Computed properties of Ti4Al2Sn5Ge (Cm)

This crystal was modelled from Ti2GaGe3 (Amm2; itself a constructed crystal) by replacing 83.3% of the Ge by Sn in an ordered pattern, then replacing Ga by Al.

How was it computed?
VASP relaxed the cell in r2SCAN, with PBE PAW potentials (Al, Ti_sv, Ge_d, Sn_d), a 500 eV cutoff, Gaussian smearing of 0.1 eV. A copy was also relaxed with PBEsol (GPAW) and the machine-learned potential PET-OMat-S.

Computing times, on virtual CPUs of a shared Intel Xeon server
Method | k-points | One run
r2SCAN (VASP) | 6×6×4 | not given
r2SCAN (GPAW) | 6×6×4 | 3.8 min on 8 CPUs
PBEsol (GPAW) | 6×6×4 | 2.3 min on 6 CPUs
LAK (VASP) | 6×6×4 | not given
TM (VASP) | 6×6×4 | not given
PET-OMat-S | n/a | under 1 s on 1 CPU
One run is the wall time to compute the 12-atom cell from scratch, at fixed geometry with those k-points, plus any analysis of its bands, orbitals and charges, which differs between methods.

The density of states is a broadened average over interpolated bands, and can be 20% or more from the value at the Fermi level itself.

Where are the atoms?
The crystal is monoclinic (Cm). Its primitive cell in extended XYZ format, in Å:
12
Lattice="3.9725 3.8863 0 -3.9725 3.8863 0 0 -1.9431 7.4233" pbc="T T T"
Ti 0.001 0 0.007
Ti -0.001 3.887 0.007
Ti -1.986 1.922 4.426
Ti 1.986 1.964 4.441
Al 0.012 5.83 2.246
Al -0.012 1.943 2.246
Sn 0.045 -0.001 4.925
Sn -0.045 3.886 4.925
Sn 1.986 3.886 6.999
Sn -1.986 3.909 2.192
Sn 1.986 3.865 2.196
Ge -1.986 3.886 6.976

What does the calculation predict?
Property | Method and value
Formation energy (eV/atom) | r2SCAN gives −0.250, PBEsol gives −0.335, PET-OMat-S gives −0.248
Volume per atom (Å³) | r2SCAN gives 19.10, PBEsol gives 18.63, PET-OMat-S gives 19.50
Bulk modulus (GPa) | PET-OMat-S gives 87
Density of states within 0.4 eV of E_F (states/eV per atom) | r2SCAN gives 0.43, PBEsol gives 0.45

It has no band gap in r2SCAN, and the states at the Fermi level are mainly Ti d.

What is known of its stability?
At 0 K, PET-OMat-S finds no imaginary vibration in a supercell of 48 atoms.